Relaxed structures from a DFT study of Ti on Mo's site at the ⟨100⟩ edge dislocation in Mo (Im-3m)

They can include metastable forms and reference structures, such as a clean host or a free molecule. Learned potentials proposed many of the starting structures, and made any amorphous part.

The defect in the dipole's cell (Mo587Ti), relaxed in PBEsol with the first 384 atoms held:
588
Lattice="33.1361 0 0 0.0801 30.9729 2.2131 0 0 8.8525" pbc="T T T"
Mo 2.434 0.115 2.214
Mo 15.677 0.063 2.215
Mo 5.752 0.269 2.214
Mo 12.323 0.321 2.215
Mo 9.05 0.395 2.215
Mo 30.522 2.029 2.214
Mo 17.471 2.063 2.214
Mo 0.67 2.172 2.214
Mo 3.99 2.324 2.214
Mo 14.122 2.3 2.215
Mo 7.349 2.524 2.214
Mo 10.694 2.629 2.215
Mo 22.416 4.029 2.215
Mo 25.617 4.036 2.215
Mo 19.206 4.133 2.215
Mo 28.83 4.128 2.214
Mo 15.973 4.303 2.215
Mo 32.056 4.253 2.214
Mo 2.166 4.386 2.214
Mo 5.458 4.538 2.214
Mo 12.685 4.525 2.216
Mo 8.857 4.796 2.215
Mo 24.039 6.228 2.215
Mo 20.884 6.273 2.215
Mo 27.196 6.273 2.215
Mo 17.724 6.394 2.215
Mo 30.359 6.372 2.214
Mo 0.39 6.494 2.215
Mo 3.573 6.622 2.215
Mo 11.289 6.626 2.218
Mo 14.548 6.554 2.215
Mo 6.757 6.777 2.215
Mo 19.416 8.543 2.215
Mo 22.511 8.459 2.215
Mo 25.614 8.457 2.215
Mo 28.721 8.528 2.214
Mo 31.82 8.642 2.214
Mo 16.344 8.687 2.215
Mo 1.76 8.773 2.214
Mo 13.34 8.846 2.216
Mo 4.787 8.926 2.214
Mo 7.712 9.121 2.216
Mo 10.466 9.086 2.216
Mo 21.018 10.728 2.215
Mo 24.078 10.677 2.214
Mo 27.144 10.715 2.214
Mo 30.202 10.817 2.214
Mo 17.98 10.856 2.215
Mo 0.104 10.951 2.214
Mo 14.979 11.032 2.215
Mo 3.113 11.105 2.214
Mo 12.019 11.245 2.215
Mo 6.087 11.284 2.215
Mo 9.059 11.44 2.216
Mo 22.566 12.93 2.214
Mo 25.606 12.921 2.214
Mo 19.54 13.039 2.215
Mo 28.644 13.005 2.214
Mo 31.664 13.139 2.214
Mo 16.539 13.212 2.215
Mo 1.531 13.295 2.214
Mo 13.554 13.409 2.215
Mo 4.524 13.46 2.214
Mo 7.526 13.598 2.215
Mo 10.556 13.59 2.215
Mo 33.128 15.487 2.214
Mo 2.993 15.645 2.214
Mo 15.066 15.583 2.214
Mo 6.005 15.781 2.215
Mo 9.036 15.83 2.215
Mo 12.066 15.757 2.214
Mo 1.456 17.835 2.215
Mo 13.58 17.935 2.214
Mo 4.477 17.969 2.215
Mo 10.555 18.044 2.214
Mo 7.514 18.054 2.215
Mo 2.918 20.157 2.215
Mo 12.102 20.246 2.214
Mo 5.977 20.26 2.215
Mo 9.043 20.297 2.214
Mo 4.4 22.446 2.214
Mo 7.506 22.517 2.214
Mo 10.61 22.515 2.213
Mo 2.761 24.602 2.214
Mo 5.925 24.702 2.214
Mo 9.081 24.747 2.214
Mo 12.236 24.702 2.214
Mo 4.29 26.847 2.214
Mo 7.504 26.938 2.214
Mo 10.705 26.945 2.214
Mo 2.599 28.945 2.214
Mo 5.874 29.08 2.214
Mo 12.366 29.101 2.214
Mo 9.124 29.161 2.214
Mo 0.778 0.038 4.427
Mo 4.091 0.192 4.427
Mo 13.983 0.196 4.428
Mo 7.407 0.346 4.428
Mo 10.68 0.395 4.428
Mo 32.161 2.1 4.427
Mo 2.322 2.247 4.427
Mo 15.801 2.174 4.428
Mo 5.661 2.414 4.427
Mo 12.339 2.514 4.428
Mo 9 2.595 4.428
Mo 24.013 4.018 4.428
Mo 20.811 4.069 4.428
Mo 27.222 4.077 4.428
Mo 17.583 4.215 4.428
Mo 30.44 4.188 4.428
Mo 0.538 4.319 4.428
Mo 14.342 4.405 4.428
Mo 3.791 4.456 4.427
Mo 7.144 4.661 4.428
Mo 10.455 4.899 4.429
Mo 22.459 6.238 4.428
Mo 25.615 6.241 4.428
Mo 19.301 6.326 4.428
Mo 28.774 6.317 4.427
Mo 31.938 6.432 4.428
Mo 16.128 6.475 4.428
Mo 1.97 6.557 4.427
Mo 12.932 6.615 4.43
Mo 5.148 6.69 4.428
Mo 8.415 6.878 4.427
Mo 24.06 8.447 4.428
Mo 20.96 8.493 4.428
Mo 27.167 8.486 4.428
Mo 17.872 8.609 4.428
Mo 30.271 8.582 4.427
Mo 0.225 8.705 4.427
Mo 3.281 8.844 4.428
Mo 14.824 8.769 4.429
Mo 11.86 8.926 4.429
Mo 6.259 9.002 4.428
Mo 9.098 9.301 4.43
Mo 22.546 10.692 4.428
Mo 25.611 10.685 4.427
Mo 19.496 10.786 4.428
Mo 28.675 10.76 4.427
Mo 16.474 10.94 4.428
Mo 31.725 10.88 4.427
Mo 1.613 11.026 4.427
Mo 13.495 11.123 4.428
Mo 4.602 11.191 4.428
Mo 7.555 11.398 4.428
Mo 10.557 11.389 4.429
Mo 24.086 12.912 4.427
Mo 21.05 12.973 4.428
Mo 27.127 12.953 4.427
Mo 18.036 13.118 4.428
Mo 30.156 13.068 4.427
Mo 0.031 13.216 4.427
Mo 15.046 13.31 4.428
Mo 3.028 13.378 4.427
Mo 6.022 13.54 4.428
Mo 12.062 13.508 4.428
Mo 9.043 13.622 4.428
Mo 31.628 15.407 4.428
Mo 16.56 15.487 4.427
Mo 1.492 15.567 4.427
Mo 4.498 15.715 4.428
Mo 13.567 15.676 4.427
Mo 7.518 15.821 4.428
Mo 10.553 15.811 4.428
Mo 33.089 17.759 4.428
Mo 2.965 17.906 4.428
Mo 15.084 17.856 4.427
Mo 5.994 18.022 4.428
Mo 12.071 18.002 4.427
Mo 9.035 18.062 4.428
Mo 1.396 20.094 4.428
Mo 4.446 20.214 4.428
Mo 13.624 20.189 4.427
Mo 7.51 20.289 4.427
Mo 10.575 20.283 4.427
Mo 2.85 22.392 4.428
Mo 5.954 22.488 4.427
Mo 9.06 22.527 4.427
Mo 12.161 22.481 4.427
Mo 4.346 24.657 4.427
Mo 7.506 24.734 4.427
Mo 10.661 24.736 4.427
Mo 2.68 26.786 4.427
Mo 5.898 26.898 4.427
Mo 12.31 26.905 4.427
Mo 9.107 26.956 4.427
Mo 0.96 28.874 4.427
Mo 4.24 29.016 4.427
Mo 14.005 29.014 4.428
Mo 7.503 29.132 4.427
Mo 10.745 29.151 4.428
Mo 2.434 0.115 6.641
Mo 15.677 0.063 6.641
Mo 5.753 0.269 6.64
Mo 12.323 0.321 6.641
Mo 9.05 0.395 6.641
Mo 30.522 2.029 6.641
Mo 17.471 2.063 6.641
Mo 0.67 2.172 6.641
Mo 3.99 2.324 6.64
Mo 14.122 2.3 6.641
Mo 7.349 2.524 6.641
Mo 10.694 2.629 6.641
Mo 22.416 4.029 6.641
Mo 25.617 4.036 6.641
Mo 19.206 4.133 6.641
Mo 28.83 4.128 6.641
Mo 15.973 4.303 6.641
Mo 32.056 4.253 6.641
Mo 2.166 4.386 6.641
Mo 5.458 4.538 6.64
Mo 12.685 4.525 6.642
Mo 8.857 4.797 6.641
Mo 24.039 6.228 6.641
Mo 20.884 6.273 6.641
Mo 27.196 6.273 6.641
Mo 17.724 6.394 6.641
Mo 30.359 6.372 6.64
Mo 0.39 6.494 6.641
Mo 3.573 6.622 6.641
Mo 11.289 6.626 6.643
Mo 14.548 6.554 6.642
Mo 6.757 6.777 6.641
Mo 19.416 8.543 6.641
Mo 22.511 8.459 6.641
Mo 25.614 8.457 6.641
Mo 28.721 8.528 6.641
Mo 31.82 8.642 6.64
Mo 16.344 8.687 6.642
Mo 1.76 8.773 6.64
Mo 13.34 8.846 6.643
Mo 4.787 8.926 6.641
Mo 7.712 9.121 6.642
Mo 10.466 9.086 6.643
Mo 21.018 10.728 6.641
Mo 24.078 10.677 6.641
Mo 27.144 10.715 6.64
Mo 30.202 10.817 6.64
Mo 17.98 10.856 6.641
Mo 0.104 10.951 6.64
Mo 14.979 11.032 6.641
Mo 3.113 11.105 6.64
Mo 12.019 11.245 6.641
Mo 6.087 11.284 6.641
Mo 9.059 11.44 6.642
Mo 22.566 12.93 6.641
Mo 25.606 12.921 6.64
Mo 19.54 13.039 6.641
Mo 28.644 13.005 6.64
Mo 31.664 13.139 6.64
Mo 16.539 13.212 6.641
Mo 1.531 13.295 6.64
Mo 13.554 13.409 6.641
Mo 4.524 13.46 6.64
Mo 7.526 13.598 6.641
Mo 10.556 13.59 6.641
Mo 33.128 15.487 6.64
Mo 2.993 15.645 6.641
Mo 15.066 15.583 6.64
Mo 6.005 15.781 6.641
Mo 9.036 15.83 6.641
Mo 12.066 15.757 6.641
Mo 1.456 17.835 6.641
Mo 13.58 17.935 6.64
Mo 4.477 17.969 6.641
Mo 10.555 18.044 6.64
Mo 7.514 18.054 6.641
Mo 2.918 20.157 6.641
Mo 12.102 20.246 6.64
Mo 5.977 20.26 6.641
Mo 9.043 20.297 6.64
Mo 4.4 22.446 6.641
Mo 7.506 22.517 6.64
Mo 10.61 22.515 6.64
Mo 2.761 24.602 6.641
Mo 5.925 24.702 6.64
Mo 9.081 24.747 6.64
Mo 12.236 24.702 6.64
Mo 4.29 26.847 6.64
Mo 7.504 26.938 6.64
Mo 10.705 26.945 6.64
Mo 2.599 28.945 6.64
Mo 5.874 29.08 6.64
Mo 12.366 29.101 6.641
Mo 9.124 29.161 6.64
Mo 0.778 0.038 8.854
Mo 4.091 0.192 8.854
Mo 13.983 0.196 8.854
Mo 7.407 0.346 8.854
Mo 10.68 0.395 8.855
Mo 32.161 2.1 8.854
Mo 2.322 2.247 8.854
Mo 15.801 2.174 8.855
Mo 5.661 2.414 8.854
Mo 12.339 2.514 8.855
Mo 9 2.595 8.855
Mo 24.013 4.018 8.855
Mo 20.811 4.069 8.854
Mo 27.222 4.077 8.854
Mo 17.583 4.215 8.854
Mo 30.44 4.188 8.854
Mo 0.538 4.319 8.854
Mo 14.341 4.405 8.855
Mo 3.791 4.456 8.854
Mo 7.144 4.661 8.855
Mo 10.456 4.897 8.856
Mo 22.459 6.238 8.855
Mo 25.615 6.241 8.855
Mo 19.301 6.326 8.855
Mo 28.774 6.317 8.854
Mo 31.938 6.432 8.855
Mo 16.128 6.475 8.855
Mo 1.97 6.557 8.854
Mo 12.932 6.615 8.857
Mo 5.148 6.69 8.855
Mo 8.415 6.878 8.854
Mo 24.06 8.447 8.855
Mo 20.96 8.493 8.855
Mo 27.167 8.486 8.854
Mo 17.872 8.609 8.855
Mo 30.271 8.582 8.854
Mo 0.225 8.705 8.854
Mo 3.281 8.844 8.854
Mo 14.824 8.769 8.856
Mo 11.86 8.926 8.856
Mo 6.259 9.002 8.855
Mo 9.098 9.301 8.856
Mo 22.546 10.692 8.854
Mo 25.611 10.685 8.854
Mo 19.496 10.786 8.855
Mo 28.675 10.76 8.854
Mo 16.474 10.94 8.855
Mo 31.725 10.88 8.854
Mo 1.613 11.026 8.854
Mo 13.495 11.123 8.855
Mo 4.602 11.192 8.854
Mo 7.555 11.398 8.854
Mo 10.557 11.389 8.855
Mo 24.086 12.912 8.854
Mo 21.05 12.973 8.854
Mo 27.127 12.953 8.854
Mo 18.036 13.118 8.855
Mo 30.156 13.068 8.854
Mo 0.031 13.216 8.854
Mo 15.046 13.31 8.855
Mo 3.028 13.378 8.854
Mo 6.022 13.54 8.855
Mo 12.062 13.508 8.855
Mo 9.043 13.622 8.855
Mo 31.628 15.407 8.854
Mo 16.56 15.487 8.854
Mo 1.492 15.567 8.854
Mo 4.498 15.715 8.855
Mo 13.567 15.676 8.854
Mo 7.518 15.821 8.855
Mo 10.553 15.811 8.854
Mo 33.089 17.759 8.855
Mo 2.965 17.906 8.854
Mo 15.084 17.856 8.854
Mo 5.994 18.022 8.855
Mo 12.071 18.002 8.854
Mo 9.035 18.062 8.854
Mo 1.396 20.094 8.855
Mo 4.446 20.214 8.854
Mo 13.624 20.189 8.854
Mo 7.51 20.289 8.854
Mo 10.575 20.283 8.854
Mo 2.85 22.392 8.854
Mo 5.954 22.488 8.854
Mo 9.06 22.527 8.854
Mo 12.161 22.481 8.854
Mo 4.346 24.657 8.854
Mo 7.506 24.734 8.854
Mo 10.661 24.736 8.853
Mo 2.68 26.786 8.854
Mo 5.898 26.898 8.854
Mo 12.31 26.905 8.854
Mo 9.107 26.956 8.854
Mo 0.96 28.874 8.854
Mo 4.24 29.016 8.854
Mo 14.005 29.014 8.854
Mo 7.503 29.132 8.854
Mo 10.745 29.151 8.854
Mo 23.999 1.819 2.215
Mo 20.753 1.88 2.214
Mo 27.248 1.891 2.215
Mo 24.085 15.142 2.214
Mo 21.054 15.214 2.215
Mo 27.117 15.191 2.214
Mo 30.129 15.329 2.214
Mo 18.054 15.391 2.214
Mo 22.565 17.38 2.213
Mo 25.596 17.37 2.216
Mo 28.598 17.513 2.215
Mo 19.567 17.565 2.214
Mo 31.59 17.68 2.215
Mo 16.582 17.764 2.214
Mo 24.067 19.524 2.224
Mo 21.107 19.728 2.212
Mo 27.036 19.686 2.216
Mo 18.144 19.941 2.214
Mo 30.009 19.868 2.215
Mo 33.017 20.024 2.215
Mo 15.141 20.119 2.213
Mo 22.668 21.895 2.207
Mo 25.417 21.862 2.211
Mo 19.79 22.125 2.21
Mo 28.335 22.05 2.213
Mo 31.359 22.202 2.214
Mo 1.3 22.333 2.215
Mo 16.781 22.288 2.213
Mo 13.707 22.432 2.214
Mo 26.371 24.197 2.238
Mo 21.816 24.323 2.236
Mo 18.579 24.42 2.212
Mo 29.552 24.352 2.21
Mo 32.73 24.481 2.214
Mo 15.4 24.58 2.213
Mo 24.196 26.182 2.197
Mo 27.644 26.431 2.216
Mo 20.454 26.451 2.223
Mo 30.946 26.588 2.213
Mo 1.061 26.721 2.214
Mo 17.158 26.671 2.214
Mo 13.918 26.841 2.214
Mo 22.415 28.382 2.234
Mo 25.75 28.442 2.215
Mo 29.118 28.645 2.214
Mo 19.007 28.677 2.213
Mo 32.447 28.801 2.214
Mo 15.653 28.91 2.214
Mo 24.071 30.591 2.215
Mo 20.793 30.668 2.214
Mo 27.362 30.697 2.212
Mo 17.442 30.912 2.214
Mo 30.682 30.856 2.214
Mo 22.376 1.831 4.428
Mo 25.62 1.842 4.428
Mo 19.113 1.965 4.426
Mo 28.881 1.957 4.428
Mo 22.567 15.162 4.427
Mo 25.604 15.151 4.427
Mo 19.553 15.298 4.428
Mo 28.624 15.258 4.427
Mo 24.078 17.346 4.427
Mo 27.101 17.431 4.427
Mo 21.06 17.465 4.427
Mo 30.095 17.594 4.428
Mo 18.075 17.663 4.427
Mo 22.566 19.583 4.426
Mo 25.569 19.572 4.427
Mo 19.627 19.848 4.427
Mo 28.523 19.781 4.427
Mo 31.509 19.95 4.428
Mo 16.648 20.035 4.427
Mo 24.028 21.67 4.425
Mo 21.269 22.036 4.425
Mo 26.862 21.959 4.427
Mo 29.837 22.132 4.428
Mo 18.301 22.202 4.426
Mo 32.893 22.27 4.428
Mo 15.251 22.365 4.427
Mo 24.669 24.105 4.429
Mo 20.184 24.349 4.425
Mo 27.952 24.282 4.427
Mo 31.137 24.418 4.428
Mo 1.178 24.543 4.427
Mo 16.996 24.498 4.427
Mo 13.822 24.648 4.427
Mo 22.629 26.1 4.427
Mo 25.946 26.317 4.428
Mo 29.316 26.514 4.428
Mo 18.791 26.569 4.427
Mo 32.578 26.656 4.427
Mo 15.541 26.759 4.427
Mo 24.106 28.387 4.427
Mo 20.766 28.484 4.427
Mo 27.447 28.554 4.428
Mo 30.791 28.724 4.428
Mo 17.323 28.8 4.427
Mo 22.438 30.602 4.427
Mo 25.714 30.627 4.428
Mo 19.133 30.785 4.427
Mo 29.026 30.778 4.428
Mo 32.34 30.934 4.427
Mo 24 1.819 6.641
Mo 20.753 1.881 6.641
Mo 27.247 1.893 6.641
Mo 24.085 15.142 6.64
Mo 21.054 15.215 6.64
Mo 27.117 15.191 6.64
Mo 30.129 15.329 6.641
Mo 18.054 15.391 6.641
Mo 22.565 17.38 6.64
Mo 25.596 17.37 6.639
Mo 28.598 17.513 6.641
Mo 19.567 17.565 6.639
Mo 31.59 17.68 6.641
Mo 16.582 17.764 6.64
Mo 24.067 19.524 6.628
Mo 21.107 19.729 6.641
Mo 27.036 19.686 6.638
Mo 18.144 19.941 6.639
Mo 30.008 19.868 6.641
Mo 33.017 20.023 6.642
Mo 15.141 20.119 6.641
Mo 22.668 21.895 6.643
Mo 25.417 21.862 6.642
Mo 19.79 22.125 6.641
Mo 28.335 22.05 6.642
Mo 31.359 22.202 6.641
Mo 1.3 22.333 6.641
Mo 16.781 22.288 6.641
Mo 13.707 22.432 6.64
Mo 26.371 24.197 6.618
Mo 21.817 24.325 6.613
Mo 18.579 24.42 6.641
Mo 29.552 24.352 6.645
Mo 32.73 24.482 6.64
Mo 15.4 24.58 6.64
Mo 27.645 26.43 6.639
Mo 20.453 26.451 6.63
Mo 30.946 26.588 6.642
Mo 1.061 26.721 6.64
Mo 17.158 26.671 6.641
Mo 13.918 26.841 6.641
Mo 22.415 28.382 6.621
Mo 25.75 28.442 6.641
Mo 29.118 28.645 6.642
Mo 19.006 28.677 6.641
Mo 32.447 28.801 6.641
Mo 15.653 28.91 6.641
Mo 24.071 30.591 6.64
Mo 20.793 30.669 6.64
Mo 27.362 30.697 6.644
Mo 17.442 30.912 6.641
Mo 30.682 30.856 6.641
Mo 24.198 26.183 6.658
Mo 22.376 1.831 8.853
Mo 25.62 1.842 8.853
Mo 19.113 1.966 8.855
Mo 28.881 1.957 8.854
Mo 22.568 15.16 8.853
Mo 25.604 15.15 8.853
Mo 19.554 15.299 8.854
Mo 28.624 15.258 8.853
Mo 24.079 17.346 8.853
Mo 27.102 17.431 8.853
Mo 21.058 17.458 8.853
Mo 30.094 17.596 8.854
Mo 18.075 17.663 8.853
Mo 22.566 19.577 8.852
Mo 25.576 19.557 8.854
Mo 28.519 19.786 8.854
Mo 19.632 19.851 8.853
Mo 16.649 20.034 8.853
Mo 31.508 19.95 8.854
Mo 24.029 21.596 8.852
Mo 26.855 21.974 8.853
Mo 21.281 22.056 8.852
Mo 29.84 22.127 8.854
Mo 18.305 22.203 8.852
Mo 32.895 22.271 8.854
Mo 15.252 22.366 8.853
Ti 24.516 24.056 8.854
Mo 27.942 24.285 8.854
Mo 20.205 24.356 8.852
Mo 31.138 24.417 8.854
Mo 1.177 24.543 8.853
Mo 17.004 24.501 8.853
Mo 13.823 24.649 8.853
Mo 22.486 26.222 8.852
Mo 25.923 26.287 8.853
Mo 29.317 26.514 8.854
Mo 18.807 26.569 8.853
Mo 32.577 26.655 8.853
Mo 15.545 26.76 8.854
Mo 24.094 28.395 8.854
Mo 20.773 28.489 8.853
Mo 27.427 28.537 8.854
Mo 30.786 28.724 8.854
Mo 17.327 28.799 8.854
Mo 22.44 30.595 8.853
Mo 25.71 30.622 8.854
Mo 19.131 30.787 8.854
Mo 29.023 30.779 8.854
Mo 32.34 30.935 8.854
